Relaxed structures from a DFT study of these cases:
- a 2-atom Rh cluster on bare Ge(100), with buckled dimers (p(2×2))
- a single Rh adatom on bare Ge(100), with buckled dimers (p(2×2))
- a 3-atom Rh cluster on bare Ge(100), with buckled dimers (p(2×2))

They can include metastable forms and reference structures, such as a clean host or a free molecule. Learned potentials proposed many of the starting structures, and made any amorphous part.

A slab (Ge56H16Rh, net moment 1 μB), relaxed in r2SCAN+rVV10 with the first 32 atoms held:
73
Lattice="11.3135 0 0 0 11.3135 0 0 0 28.2" pbc="T T F"
H 3.683 0.842 2.007
H 9.322 0.855 2
H 4.815 1.974 2.007
H 10.459 1.992 2
H 0.855 3.665 2
H 6.499 3.683 2.007
H 1.992 4.802 2
H 7.63 4.815 2.007
H 3.665 6.512 2
H 9.34 6.499 2.007
H 4.802 7.648 2
H 10.472 7.63 2.007
H 0.842 9.34 2.007
H 6.512 9.322 2
H 1.974 10.472 2.007
H 7.648 10.459 2
Ge 2.828 0 2.938
Ge 8.485 0 2.938
Ge 0 2.828 2.938
Ge 5.657 2.828 2.938
Ge 2.828 5.657 2.938
Ge 8.485 5.657 2.938
Ge 0 8.485 2.938
Ge 5.657 8.485 2.938
Ge 1.414 1.414 4.352
Ge 7.071 1.414 4.352
Ge 4.243 4.242 4.352
Ge 9.899 4.242 4.352
Ge 1.414 7.071 4.352
Ge 7.071 7.071 4.352
Ge 4.243 9.899 4.352
Ge 9.899 9.899 4.352
Ge 11.294 0.008 5.749
Ge 5.649 5.676 5.749
Ge 5.657 0 5.764
Ge 8.512 2.794 5.759
Ge 2.797 2.86 5.773
Ge 0.01 5.646 5.77
Ge 2.862 8.459 5.759
Ge 8.453 8.518 5.767
Ge 4.228 1.428 7.116
Ge 7.084 4.244 7.073
Ge 9.883 7.086 7.101
Ge 1.412 9.886 7.073
Ge 9.915 1.402 7.244
Ge 4.254 7.055 7.244
Ge 7.043 9.926 7.249
Ge 1.399 4.256 7.264
Ge 5.697 2.834 8.468
Ge 8.508 5.625 8.486
Ge 0.029 8.463 8.485
Ge 2.821 11.272 8.468
Ge 0.001 2.812 8.726
Ge 2.843 5.655 8.726
Ge 5.692 8.435 8.729
Ge 8.533 11.281 8.731
Rh 6.228 10.733 9.947
Ge 7.204 1.671 10.005
Ge 3.982 9.761 10.004
Ge 1.562 1.413 10.058
Ge 4.243 4.096 10.057
Ge 9.766 4.183 10.081
Ge 7.247 7.075 10.064
Ge 1.471 7.203 10.08
Ge 9.893 9.724 10.065
Ge 10.64 6.328 10.825
Ge 6.38 4.951 10.87
Ge 0.706 10.589 10.87
Ge 4.841 0.824 11.071
Ge 3.138 2.519 11.714
Ge 8.077 3.259 11.721
Ge 8.949 8.021 11.663
Ge 2.396 8.89 11.719

A slab (Ge56H16Rh), relaxed in r2SCAN+rVV10 with the first 32 atoms held:
73
Lattice="11.3135 0 0 0 11.3135 0 0 0 28.2" pbc="T T F"
H 3.683 0.842 2.007
H 9.322 0.855 2
H 4.815 1.974 2.007
H 10.459 1.992 2
H 0.855 3.665 2
H 6.499 3.683 2.007
H 1.992 4.802 2
H 7.63 4.815 2.007
H 3.665 6.512 2
H 9.34 6.499 2.007
H 4.802 7.648 2
H 10.472 7.63 2.007
H 0.842 9.34 2.007
H 6.512 9.322 2
H 1.974 10.472 2.007
H 7.648 10.459 2
Ge 2.828 0 2.938
Ge 8.485 0 2.938
Ge 0 2.828 2.938
Ge 5.657 2.828 2.938
Ge 2.828 5.657 2.938
Ge 8.485 5.657 2.938
Ge 0 8.485 2.938
Ge 5.657 8.485 2.938
Ge 1.414 1.414 4.352
Ge 7.071 1.414 4.352
Ge 4.243 4.242 4.352
Ge 9.899 4.242 4.352
Ge 1.414 7.071 4.352
Ge 7.071 7.071 4.352
Ge 4.243 9.899 4.352
Ge 9.899 9.899 4.352
Ge 0.02 5.645 5.747
Ge 5.667 11.294 5.747
Ge 11.303 0.009 5.768
Ge 8.521 2.791 5.773
Ge 2.8 2.861 5.765
Ge 5.657 5.655 5.761
Ge 2.869 8.444 5.772
Ge 8.451 8.514 5.766
Ge 4.23 1.409 7.077
Ge 7.084 4.223 7.112
Ge 9.9 7.077 7.076
Ge 1.429 9.877 7.095
Ge 1.386 4.249 7.249
Ge 7.061 9.926 7.248
Ge 9.917 1.395 7.272
Ge 4.279 7.032 7.259
Ge 2.808 0.018 8.476
Ge 5.621 2.82 8.47
Ge 8.486 5.687 8.465
Ge 11.289 8.496 8.478
Ge 2.781 5.667 8.745
Ge 5.644 8.531 8.746
Ge 8.474 0.005 8.751
Ge 11.306 2.837 8.753
Ge 4.139 3.991 10.019
Rh 5.017 6.295 9.984
Ge 7.322 7.172 10.017
Ge 1.556 1.45 10.087
Ge 7.069 1.574 10.081
Ge 9.741 4.253 10.076
Ge 1.419 7.239 10.069
Ge 9.862 9.757 10.086
Ge 4.077 9.902 10.064
Ge 4.928 0.717 10.879
Ge 10.601 6.393 10.881
Ge 0.72 10.593 10.853
Ge 6.432 4.877 11.079
Ge 3.261 2.393 11.735
Ge 8.134 3.186 11.74
Ge 8.917 8.054 11.734
Ge 2.417 8.903 11.691

A slab (Ge56H16Rh), relaxed in r2SCAN+rVV10 with the first 32 atoms held:
73
Lattice="11.3135 0 0 0 11.3135 0 0 0 28.2" pbc="T T F"
H 3.683 0.842 2.007
H 9.322 0.855 2
H 4.815 1.974 2.007
H 10.459 1.992 2
H 0.855 3.665 2
H 6.499 3.683 2.007
H 1.992 4.802 2
H 7.63 4.815 2.007
H 3.665 6.512 2
H 9.34 6.499 2.007
H 4.802 7.648 2
H 10.472 7.63 2.007
H 0.842 9.34 2.007
H 6.512 9.322 2
H 1.974 10.472 2.007
H 7.648 10.459 2
Ge 2.828 0 2.938
Ge 8.485 0 2.938
Ge 0 2.828 2.938
Ge 5.657 2.828 2.938
Ge 2.828 5.657 2.938
Ge 8.485 5.657 2.938
Ge 0 8.485 2.938
Ge 5.657 8.485 2.938
Ge 1.414 1.414 4.352
Ge 7.071 1.414 4.352
Ge 4.243 4.242 4.352
Ge 9.899 4.242 4.352
Ge 1.414 7.071 4.352
Ge 7.071 7.071 4.352
Ge 4.243 9.899 4.352
Ge 9.899 9.899 4.352
Ge 11.291 0.012 5.747
Ge 5.645 5.679 5.747
Ge 5.657 0 5.761
Ge 8.513 2.795 5.766
Ge 2.792 2.864 5.774
Ge 0.009 5.647 5.767
Ge 2.862 8.457 5.766
Ge 8.445 8.525 5.773
Ge 4.227 1.428 7.113
Ge 7.079 4.247 7.075
Ge 9.882 7.088 7.098
Ge 1.41 9.891 7.075
Ge 9.922 1.404 7.251
Ge 1.396 4.261 7.27
Ge 4.253 7.047 7.251
Ge 7.034 9.935 7.259
Ge 5.692 2.832 8.466
Ge 8.501 5.633 8.478
Ge 0.024 8.469 8.477
Ge 2.824 11.277 8.467
Ge 0.006 2.816 8.749
Ge 2.84 5.651 8.749
Ge 5.672 8.444 8.752
Ge 8.526 11.298 8.752
Ge 7.169 1.669 10.023
Ge 3.988 9.801 10.024
Rh 6.282 10.686 9.995
Ge 1.572 1.407 10.077
Ge 4.251 4.086 10.076
Ge 9.759 4.202 10.086
Ge 7.242 7.071 10.068
Ge 1.454 7.212 10.086
Ge 9.9 9.729 10.068
Ge 6.39 4.944 10.883
Ge 10.6 6.37 10.85
Ge 0.714 10.581 10.883
Ge 4.868 0.792 11.088
Ge 3.17 2.488 11.739
Ge 8.053 3.262 11.739
Ge 8.91 8.061 11.692
Ge 2.394 8.918 11.739

A slab (Ge56H16Rh), relaxed in PBEsol with the first 32 atoms held:
73
Lattice="11.3135 0 0 0 11.3135 0 0 0 28.2" pbc="T T F"
H 3.683 0.842 2.007
H 9.322 0.855 2
H 4.815 1.974 2.007
H 10.459 1.992 2
H 0.855 3.665 2
H 6.499 3.683 2.007
H 1.992 4.802 2
H 7.63 4.815 2.007
H 3.665 6.512 2
H 9.34 6.499 2.007
H 4.802 7.648 2
H 10.472 7.63 2.007
H 0.842 9.34 2.007
H 6.512 9.322 2
H 1.974 10.472 2.007
H 7.648 10.459 2
Ge 2.828 0 2.938
Ge 8.485 0 2.938
Ge 0 2.828 2.938
Ge 5.657 2.828 2.938
Ge 2.828 5.657 2.938
Ge 8.485 5.657 2.938
Ge 0 8.485 2.938
Ge 5.657 8.485 2.938
Ge 1.414 1.414 4.352
Ge 7.071 1.414 4.352
Ge 4.243 4.242 4.352
Ge 9.899 4.242 4.352
Ge 1.414 7.071 4.352
Ge 7.071 7.071 4.352
Ge 4.243 9.899 4.352
Ge 9.899 9.899 4.352
Ge 0.016 5.649 5.747
Ge 5.663 11.298 5.748
Ge 11.306 0.005 5.775
Ge 8.522 2.79 5.783
Ge 2.801 2.861 5.77
Ge 5.661 5.65 5.763
Ge 2.878 8.434 5.794
Ge 8.452 8.515 5.77
Ge 4.218 1.399 7.091
Ge 7.071 4.212 7.131
Ge 9.891 7.071 7.087
Ge 1.421 9.865 7.115
Ge 1.378 4.249 7.245
Ge 7.066 9.939 7.247
Ge 9.922 1.395 7.282
Ge 4.3 7.014 7.284
Ge 2.794 0.014 8.501
Ge 5.595 2.817 8.502
Ge 8.471 5.688 8.485
Ge 11.269 8.492 8.508
Ge 8.472 0.015 8.768
Ge 11.307 2.846 8.767
Ge 2.741 5.673 8.758
Ge 5.645 8.573 8.757
Rh 4.981 6.324 9.85
Ge 4.09 4.002 10.032
Ge 7.32 7.221 10.019
Ge 1.568 1.476 10.113
Ge 7.087 1.601 10.108
Ge 9.743 4.268 10.089
Ge 1.432 7.265 10.105
Ge 9.842 9.755 10.117
Ge 4.079 9.921 10.093
Ge 0.731 10.592 10.847
Ge 4.925 0.761 10.879
Ge 10.587 6.431 10.88
Ge 6.428 4.91 10.955
Ge 2.429 8.922 11.731
Ge 3.26 2.413 11.783
Ge 8.104 3.254 11.757
Ge 8.898 8.063 11.781

A slab (Ge56H16Rh), relaxed in rev-vdW-DF2 with the first 32 atoms held:
73
Lattice="11.3135 0 0 0 11.3135 0 0 0 28.2" pbc="T T F"
H 3.683 0.842 2.007
H 9.322 0.855 2
H 4.815 1.974 2.007
H 10.459 1.992 2
H 0.855 3.665 2
H 6.499 3.683 2.007
H 1.992 4.802 2
H 7.63 4.815 2.007
H 3.665 6.512 2
H 9.34 6.499 2.007
H 4.802 7.648 2
H 10.472 7.63 2.007
H 0.842 9.34 2.007
H 6.512 9.322 2
H 1.974 10.472 2.007
H 7.648 10.459 2
Ge 2.828 0 2.938
Ge 8.485 0 2.938
Ge 0 2.828 2.938
Ge 5.657 2.828 2.938
Ge 2.828 5.657 2.938
Ge 8.485 5.657 2.938
Ge 0 8.485 2.938
Ge 5.657 8.485 2.938
Ge 1.414 1.414 4.352
Ge 7.071 1.414 4.352
Ge 4.243 4.242 4.352
Ge 9.899 4.242 4.352
Ge 1.414 7.071 4.352
Ge 7.071 7.071 4.352
Ge 4.243 9.899 4.352
Ge 9.899 9.899 4.352
Ge 11.308 0.005 5.802
Ge 8.52 2.793 5.812
Ge 2.805 2.857 5.806
Ge 0.023 5.644 5.78
Ge 5.66 5.653 5.794
Ge 2.866 8.448 5.81
Ge 8.456 8.509 5.806
Ge 5.669 11.29 5.78
Ge 4.24 1.403 7.155
Ge 7.082 4.228 7.192
Ge 9.908 7.071 7.155
Ge 1.428 9.882 7.181
Ge 9.922 1.392 7.331
Ge 1.389 4.25 7.312
Ge 4.281 7.033 7.315
Ge 7.063 9.925 7.313
Ge 2.81 0.027 8.6
Ge 5.617 2.827 8.587
Ge 8.484 5.694 8.585
Ge 11.284 8.5 8.601
Ge 8.475 0.009 8.845
Ge 11.305 2.839 8.845
Ge 2.789 5.675 8.836
Ge 5.639 8.525 8.837
Rh 5.033 6.28 10.107
Ge 1.557 1.473 10.235
Ge 7.083 1.582 10.222
Ge 4.116 3.981 10.162
Ge 9.735 4.236 10.219
Ge 1.442 7.242 10.207
Ge 7.333 7.197 10.161
Ge 9.842 9.757 10.235
Ge 4.074 9.878 10.205
Ge 4.925 0.714 11.042
Ge 10.604 6.394 11.042
Ge 0.733 10.582 11.021
Ge 6.447 4.869 11.268
Ge 2.452 8.867 11.901
Ge 3.246 2.419 11.954
Ge 8.171 3.149 11.952
Ge 8.895 8.068 11.953

A slab (Ge56H16Rh2), relaxed in r2SCAN+rVV10 with the first 32 atoms held:
74
Lattice="11.3135 0 0 0 11.3135 0 0 0 28.2" pbc="T T F"
H 3.683 0.842 2.007
H 9.322 0.855 2
H 4.815 1.974 2.007
H 10.459 1.992 2
H 0.855 3.665 2
H 6.499 3.683 2.007
H 1.992 4.802 2
H 7.63 4.815 2.007
H 3.665 6.512 2
H 9.34 6.499 2.007
H 4.802 7.648 2
H 10.472 7.63 2.007
H 0.842 9.34 2.007
H 6.512 9.322 2
H 1.974 10.472 2.007
H 7.648 10.459 2
Ge 2.828 0 2.938
Ge 8.485 0 2.938
Ge 0 2.828 2.938
Ge 5.657 2.828 2.938
Ge 2.828 5.657 2.938
Ge 8.485 5.657 2.938
Ge 0 8.485 2.938
Ge 5.657 8.485 2.938
Ge 1.414 1.414 4.352
Ge 7.071 1.414 4.352
Ge 4.243 4.242 4.352
Ge 9.899 4.242 4.352
Ge 1.414 7.071 4.352
Ge 7.071 7.071 4.352
Ge 4.243 9.899 4.352
Ge 9.899 9.899 4.352
Ge 5.643 0.014 5.75
Ge 8.499 2.826 5.738
Ge 0.028 11.304 5.731
Ge 2.789 2.858 5.768
Ge 5.641 5.667 5.768
Ge 11.312 5.651 5.783
Ge 2.855 8.452 5.781
Ge 8.46 8.502 5.762
Ge 4.195 1.409 7.127
Ge 9.974 1.464 7.14
Ge 7.067 4.221 7.117
Ge 9.882 7.094 7.15
Ge 1.372 9.847 7.133
Ge 7.026 9.917 7.201
Ge 1.421 4.266 7.271
Ge 4.26 7.05 7.273
Ge 8.735 11.135 8.449
Ge 5.633 2.813 8.498
Ge 8.512 5.581 8.526
Ge 2.827 11.237 8.508
Ge 11.241 8.521 8.612
Ge 0.043 2.777 8.743
Ge 2.813 5.68 8.744
Ge 5.715 8.486 8.703
Rh 9.216 1.628 10.004
Ge 1.567 1.337 10.121
Ge 4.226 4.133 10.068
Ge 9.833 4.261 10.136
Ge 1.291 7.087 10.1
Ge 7.272 7.159 10.099
Ge 4.09 9.752 10.063
Rh 9.972 10.03 10.16
Ge 6.859 1.671 10.345
Ge 6.442 4.968 10.81
Ge 4.802 0.606 10.945
Ge 9.581 7.849 10.949
Ge 0.852 10.318 11.045
Ge 3.229 2.412 11.72
Ge 11.013 5.911 11.707
Ge 2.539 8.634 11.691
Ge 10.32 0.63 11.81
Ge 8.055 3.311 11.858

A slab (Ge56H16Rh2), relaxed in PBEsol with the first 32 atoms held:
74
Lattice="11.3135 0 0 0 11.3135 0 0 0 28.2" pbc="T T F"
H 3.683 0.842 2.007
H 9.322 0.855 2
H 4.815 1.974 2.007
H 10.459 1.992 2
H 0.855 3.665 2
H 6.499 3.683 2.007
H 1.992 4.802 2
H 7.63 4.815 2.007
H 3.665 6.512 2
H 9.34 6.499 2.007
H 4.802 7.648 2
H 10.472 7.63 2.007
H 0.842 9.34 2.007
H 6.512 9.322 2
H 1.974 10.472 2.007
H 7.648 10.459 2
Ge 2.828 0 2.938
Ge 8.485 0 2.938
Ge 0 2.828 2.938
Ge 5.657 2.828 2.938
Ge 2.828 5.657 2.938
Ge 8.485 5.657 2.938
Ge 0 8.485 2.938
Ge 5.657 8.485 2.938
Ge 1.414 1.414 4.352
Ge 7.071 1.414 4.352
Ge 4.243 4.242 4.352
Ge 9.899 4.242 4.352
Ge 1.414 7.071 4.352
Ge 7.071 7.071 4.352
Ge 4.243 9.899 4.352
Ge 9.899 9.899 4.352
Ge 8.501 2.825 5.744
Ge 0.017 -0.001 5.752
Ge 5.639 0.013 5.753
Ge 2.789 2.855 5.772
Ge 11.311 5.649 5.793
Ge 5.638 5.672 5.766
Ge 2.856 8.454 5.789
Ge 8.464 8.5 5.768
Ge 4.187 1.399 7.139
Ge 7.071 4.233 7.113
Ge 1.376 9.855 7.15
Ge 9.952 1.465 7.183
Ge 9.889 7.102 7.17
Ge 7.011 9.9 7.205
Ge 1.428 4.264 7.285
Ge 4.256 7.041 7.283
Ge 5.632 2.821 8.481
Ge 8.511 5.583 8.547
Ge 8.723 11.087 8.48
Ge 11.25 8.533 8.635
Ge 2.84 11.227 8.554
Ge 5.733 8.447 8.721
Ge 0.082 2.754 8.774
Ge 2.823 5.67 8.774
Rh 9.276 1.648 9.948
Ge 4.258 4.117 10.091
Ge 9.849 4.261 10.135
Ge 1.295 7.085 10.131
Ge 4.108 9.713 10.082
Ge 1.604 1.341 10.197
Ge 7.278 7.142 10.171
Rh 10.021 10.057 10.179
Ge 6.9 1.63 10.258
Ge 6.532 4.862 10.77
Ge 4.83 0.593 10.92
Ge 9.599 7.863 10.927
Ge 0.919 10.271 11.039
Ge 11.003 5.919 11.731
Ge 2.586 8.597 11.744
Ge 10.46 0.695 11.76
Ge 3.31 2.406 11.768
Ge 8.17 3.199 11.844

A slab (Ge56H16Rh2), relaxed in rev-vdW-DF2 with the first 32 atoms held:
74
Lattice="11.3135 0 0 0 11.3135 0 0 0 28.2" pbc="T T F"
H 3.683 0.842 2.007
H 9.322 0.855 2
H 4.815 1.974 2.007
H 10.459 1.992 2
H 0.855 3.665 2
H 6.499 3.683 2.007
H 1.992 4.802 2
H 7.63 4.815 2.007
H 3.665 6.512 2
H 9.34 6.499 2.007
H 4.802 7.648 2
H 10.472 7.63 2.007
H 0.842 9.34 2.007
H 6.512 9.322 2
H 1.974 10.472 2.007
H 7.648 10.459 2
Ge 2.828 0 2.938
Ge 8.485 0 2.938
Ge 0 2.828 2.938
Ge 5.657 2.828 2.938
Ge 2.828 5.657 2.938
Ge 8.485 5.657 2.938
Ge 0 8.485 2.938
Ge 5.657 8.485 2.938
Ge 1.414 1.414 4.352
Ge 7.071 1.414 4.352
Ge 4.243 4.242 4.352
Ge 9.899 4.242 4.352
Ge 1.414 7.071 4.352
Ge 7.071 7.071 4.352
Ge 4.243 9.899 4.352
Ge 9.899 9.899 4.352
Ge 5.64 0.017 5.784
Ge 8.496 2.829 5.776
Ge 2.79 2.856 5.806
Ge 5.641 5.668 5.8
Ge 11.304 5.659 5.822
Ge 2.854 8.454 5.819
Ge 8.46 8.502 5.801
Ge 0.028 11.303 5.769
Ge 4.188 1.398 7.207
Ge 9.973 1.466 7.208
Ge 7.068 4.232 7.191
Ge 9.879 7.101 7.237
Ge 1.364 9.842 7.214
Ge 1.427 4.276 7.331
Ge 4.261 7.049 7.335
Ge 7.036 9.933 7.268
Ge 5.634 2.815 8.594
Ge 8.752 11.137 8.577
Ge 2.818 11.231 8.641
Ge 8.499 5.59 8.657
Ge 11.213 8.55 8.736
Ge 0.047 2.78 8.831
Ge 2.81 5.687 8.845
Ge 5.73 8.484 8.787
Rh 9.241 1.663 10.146
Ge 4.227 4.132 10.204
Ge 1.27 7.085 10.243
Ge 4.083 9.704 10.198
Ge 1.555 1.355 10.286
Ge 9.843 4.26 10.28
Ge 7.271 7.192 10.271
Rh 9.993 10.07 10.326
Ge 6.86 1.67 10.476
Ge 6.475 4.948 10.967
Ge 4.776 0.589 11.11
Ge 9.587 7.896 11.158
Ge 0.885 10.287 11.23
Ge 3.219 2.444 11.931
Ge 11.023 5.89 11.91
Ge 2.582 8.566 11.901
Ge 10.357 0.693 11.993
Ge 8.099 3.264 12.076

A slab (Ge56H16Rh3, net moment 1 μB), relaxed in r2SCAN+rVV10 with the first 32 atoms held:
75
Lattice="11.3135 0 0 0 11.3135 0 0 0 28.2" pbc="T T F"
H 3.683 0.842 2.007
H 9.322 0.855 2
H 4.815 1.974 2.007
H 10.459 1.992 2
H 0.855 3.665 2
H 6.499 3.683 2.007
H 1.992 4.802 2
H 7.63 4.815 2.007
H 3.665 6.512 2
H 9.34 6.499 2.007
H 4.802 7.648 2
H 10.472 7.63 2.007
H 0.842 9.34 2.007
H 6.512 9.322 2
H 1.974 10.472 2.007
H 7.648 10.459 2
Ge 2.828 0 2.938
Ge 8.485 0 2.938
Ge 0 2.828 2.938
Ge 5.657 2.828 2.938
Ge 2.828 5.657 2.938
Ge 8.485 5.657 2.938
Ge 0 8.485 2.938
Ge 5.657 8.485 2.938
Ge 1.414 1.414 4.352
Ge 7.071 1.414 4.352
Ge 4.243 4.242 4.352
Ge 9.899 4.242 4.352
Ge 1.414 7.071 4.352
Ge 7.071 7.071 4.352
Ge 4.243 9.899 4.352
Ge 9.899 9.899 4.352
Ge 2.799 2.872 5.748
Ge 11.283 0.016 5.76
Ge 8.503 2.807 5.757
Ge 0.009 5.646 5.753
Ge 5.651 5.661 5.779
Ge 2.859 8.467 5.772
Ge 8.467 8.498 5.771
Ge 5.687 11.279 5.764
Ge 4.278 1.466 7.06
Ge 9.913 7.07 7.141
Ge 1.411 9.908 7.108
Ge 9.88 1.422 7.238
Ge 7.079 4.21 7.156
Ge 1.383 4.259 7.23
Ge 4.224 7.03 7.254
Ge 7.07 9.867 7.263
Ge 2.73 0.194 8.394
Ge 8.578 5.56 8.534
Ge 0.012 8.497 8.519
Ge 5.648 2.814 8.553
Ge 8.447 0.033 8.717
Ge 11.235 2.892 8.684
Ge 2.744 5.679 8.712
Ge 5.68 8.4 8.7
Ge 4.094 9.957 9.679
Ge 1.52 1.534 10.04
Ge 4.151 4.134 10
Ge 10.039 9.967 10.008
Ge 1.181 7.032 10.113
Ge 7.038 1.532 10.155
Ge 10.024 4.032 10.586
Rh 8.224 5.912 10.763
Ge 5.851 5.659 10.875
Rh 6.312 7.932 10.999
Ge 8.65 8.252 11.028
Rh 5.975 10.613 11.05
Ge 2.273 8.981 11.152
Ge 4.642 1.092 11.343
Ge 0.614 10.883 11.266
Ge 7.857 3.465 11.628
Ge 2.902 2.808 11.737
Ge 10.7 6.159 11.677
Ge 4.515 8.868 12.178

A slab (Ge56H16Rh3, net moment 1 μB), relaxed in r2SCAN+rVV10 with the first 32 atoms held:
75
Lattice="11.3135 0 0 0 11.3135 0 0 0 28.2" pbc="T T F"
H 3.683 0.842 2.007
H 9.322 0.855 2
H 4.815 1.974 2.007
H 10.459 1.992 2
H 0.855 3.665 2
H 6.499 3.683 2.007
H 1.992 4.802 2
H 7.63 4.815 2.007
H 3.665 6.512 2
H 9.34 6.499 2.007
H 4.802 7.648 2
H 10.472 7.63 2.007
H 0.842 9.34 2.007
H 6.512 9.322 2
H 1.974 10.472 2.007
H 7.648 10.459 2
Ge 2.828 0 2.938
Ge 8.485 0 2.938
Ge 0 2.828 2.938
Ge 5.657 2.828 2.938
Ge 2.828 5.657 2.938
Ge 8.485 5.657 2.938
Ge 0 8.485 2.938
Ge 5.657 8.485 2.938
Ge 1.414 1.414 4.352
Ge 7.071 1.414 4.352
Ge 4.243 4.242 4.352
Ge 9.899 4.242 4.352
Ge 1.414 7.071 4.352
Ge 7.071 7.071 4.352
Ge 4.243 9.899 4.352
Ge 9.899 9.899 4.352
Ge 8.523 2.796 5.729
Ge 2.78 2.876 5.759
Ge 5.641 5.677 5.784
Ge 11.309 5.658 5.757
Ge 2.863 8.463 5.775
Ge 8.457 8.504 5.772
Ge 0.009 11.304 5.781
Ge 5.658 11.305 5.753
Ge 4.208 1.429 7.077
Ge 7.153 4.258 7.069
Ge 9.874 7.057 7.134
Ge 9.89 1.391 7.205
Ge 1.472 9.896 7.164
Ge 7.019 9.883 7.229
Ge 1.342 4.236 7.255
Ge 4.282 7.123 7.308
Ge 5.775 2.755 8.354
Ge 0.058 8.417 8.518
Ge 2.835 0.088 8.568
Ge 8.388 5.737 8.565
Ge 2.718 5.75 8.633
Ge 8.514 11.233 8.622
Ge 11.163 2.869 8.693
Ge 5.606 8.612 8.822
Ge 7.059 1.329 9.972
Ge 1.331 1.447 10.005
Ge 4.904 4.144 10.09
Ge 9.644 4.231 10.14
Ge 7.099 7.16 10.116
Ge 9.839 9.684 10.053
Ge 4.085 10.066 10.224
Ge 1.41 7.197 10.32
Ge 0.614 10.61 10.825
Rh 2.84 5.103 10.934
Ge 10.474 6.389 10.935
Ge 5.05 0.837 11.289
Rh 6.596 5.169 11.343
Ge 7.8 3.099 11.523
Ge 2.282 2.917 11.748
Ge 8.803 8.115 11.722
Ge 2.333 9.06 11.771
Rh 4.564 2.999 12.125
Ge 4.626 5.711 12.405

A slab (Ge56H16Rh3, net moment 1 μB), relaxed in r2SCAN+rVV10 with the first 32 atoms held:
75
Lattice="11.3135 0 0 0 11.3135 0 0 0 28.2" pbc="T T F"
H 3.683 0.842 2.007
H 9.322 0.855 2
H 4.815 1.974 2.007
H 10.459 1.992 2
H 0.855 3.665 2
H 6.499 3.683 2.007
H 1.992 4.802 2
H 7.63 4.815 2.007
H 3.665 6.512 2
H 9.34 6.499 2.007
H 4.802 7.648 2
H 10.472 7.63 2.007
H 0.842 9.34 2.007
H 6.512 9.322 2
H 1.974 10.472 2.007
H 7.648 10.459 2
Ge 2.828 0 2.938
Ge 8.485 0 2.938
Ge 0 2.828 2.938
Ge 5.657 2.828 2.938
Ge 2.828 5.657 2.938
Ge 8.485 5.657 2.938
Ge 0 8.485 2.938
Ge 5.657 8.485 2.938
Ge 1.414 1.414 4.352
Ge 7.071 1.414 4.352
Ge 4.243 4.242 4.352
Ge 9.899 4.242 4.352
Ge 1.414 7.071 4.352
Ge 7.071 7.071 4.352
Ge 4.243 9.899 4.352
Ge 9.899 9.899 4.352
Ge 2.859 8.467 5.749
Ge 5.736 11.232 5.724
Ge 11.296 0.016 5.785
Ge 8.501 2.807 5.774
Ge 2.784 2.857 5.754
Ge 5.634 5.682 5.77
Ge 11.277 5.697 5.753
Ge 8.467 8.512 5.795
Ge 4.263 1.339 6.959
Ge 7.061 4.247 7.116
Ge 1.422 9.861 7.109
Ge 1.325 4.279 7.206
Ge 9.874 7.091 7.195
Ge 9.885 1.404 7.277
Ge 4.276 7.132 7.255
Ge 7.105 9.906 7.314
Ge 2.847 0.022 8.427
Ge 5.674 2.688 8.369
Ge 8.402 5.674 8.575
Ge 2.728 5.758 8.58
Ge 0.045 8.498 8.583
Ge 11.184 2.943 8.71
Ge 8.531 0.004 8.81
Ge 5.616 8.559 8.786
Ge 3.738 3.498 9.618
Ge 1.839 1.863 9.69
Ge 6.966 1.501 10.096
Ge 7.125 7.119 10.117
Ge 4.048 9.98 10.144
Ge 9.579 4.191 10.2
Ge 1.415 7.137 10.248
Ge 10.088 9.872 10.222
Rh 3.39 5.493 10.935
Ge 10.498 6.341 10.911
Ge 5.815 5.207 11.134
Ge 4.873 0.75 11.319
Ge 0.999 10.784 11.281
Ge 7.672 3.293 11.726
Ge 8.898 8.12 11.732
Rh 4.714 3.123 11.836
Ge 2.537 8.818 11.774
Rh 2.516 1.297 11.882
Ge 2.457 3.671 12.317

A slab (Ge56H16Rh3, net moment 1 μB), relaxed in r2SCAN+rVV10 with the first 32 atoms held:
75
Lattice="11.3135 0 0 0 11.3135 0 0 0 28.2" pbc="T T F"
H 3.683 0.842 2.007
H 9.322 0.855 2
H 4.815 1.974 2.007
H 10.459 1.992 2
H 0.855 3.665 2
H 6.499 3.683 2.007
H 1.992 4.802 2
H 7.63 4.815 2.007
H 3.665 6.512 2
H 9.34 6.499 2.007
H 4.802 7.648 2
H 10.472 7.63 2.007
H 0.842 9.34 2.007
H 6.512 9.322 2
H 1.974 10.472 2.007
H 7.648 10.459 2
Ge 2.828 0 2.938
Ge 8.485 0 2.938
Ge 0 2.828 2.938
Ge 5.657 2.828 2.938
Ge 2.828 5.657 2.938
Ge 8.485 5.657 2.938
Ge 0 8.485 2.938
Ge 5.657 8.485 2.938
Ge 1.414 1.414 4.352
Ge 7.071 1.414 4.352
Ge 4.243 4.242 4.352
Ge 9.899 4.242 4.352
Ge 1.414 7.071 4.352
Ge 7.071 7.071 4.352
Ge 4.243 9.899 4.352
Ge 9.899 9.899 4.352
Ge 2.793 2.88 5.743
Ge 0.009 5.644 5.745
Ge 11.284 0.017 5.754
Ge 8.5 2.808 5.751
Ge 5.652 5.662 5.776
Ge 2.863 8.466 5.776
Ge 8.463 8.497 5.77
Ge 5.684 11.28 5.765
Ge 4.271 1.477 7.052
Ge 7.086 4.216 7.149
Ge 9.912 7.062 7.132
Ge 1.411 9.913 7.104
Ge 9.868 1.412 7.228
Ge 1.383 4.266 7.229
Ge 4.233 7.028 7.262
Ge 7.055 9.854 7.264
Ge 2.711 0.22 8.391
Ge 5.655 2.816 8.535
Ge 8.628 5.512 8.532
Ge 0.022 8.479 8.502
Ge 8.442 0.017 8.703
Ge 11.23 2.883 8.662
Ge 2.742 5.685 8.709
Ge 5.671 8.402 8.73
Ge 4.078 9.986 9.621
Ge 1.487 1.526 10.044
Ge 4.17 4.139 9.991
Ge 10.063 9.973 9.983
Ge 7.041 1.535 10.134
Ge 1.181 7.032 10.111
Ge 10.03 4.043 10.507
Rh 8.259 5.885 10.765
Ge 5.891 5.633 10.898
Rh 6.334 7.915 11.021
Ge 8.666 8.227 10.957
Rh 5.976 10.629 11.008
Ge 2.27 9.012 11.14
Ge 4.612 1.082 11.312
Ge 0.588 10.898 11.342
Ge 7.91 3.428 11.647
Ge 2.9 2.803 11.729
Ge 10.731 6.125 11.697
Ge 4.516 8.871 12.126
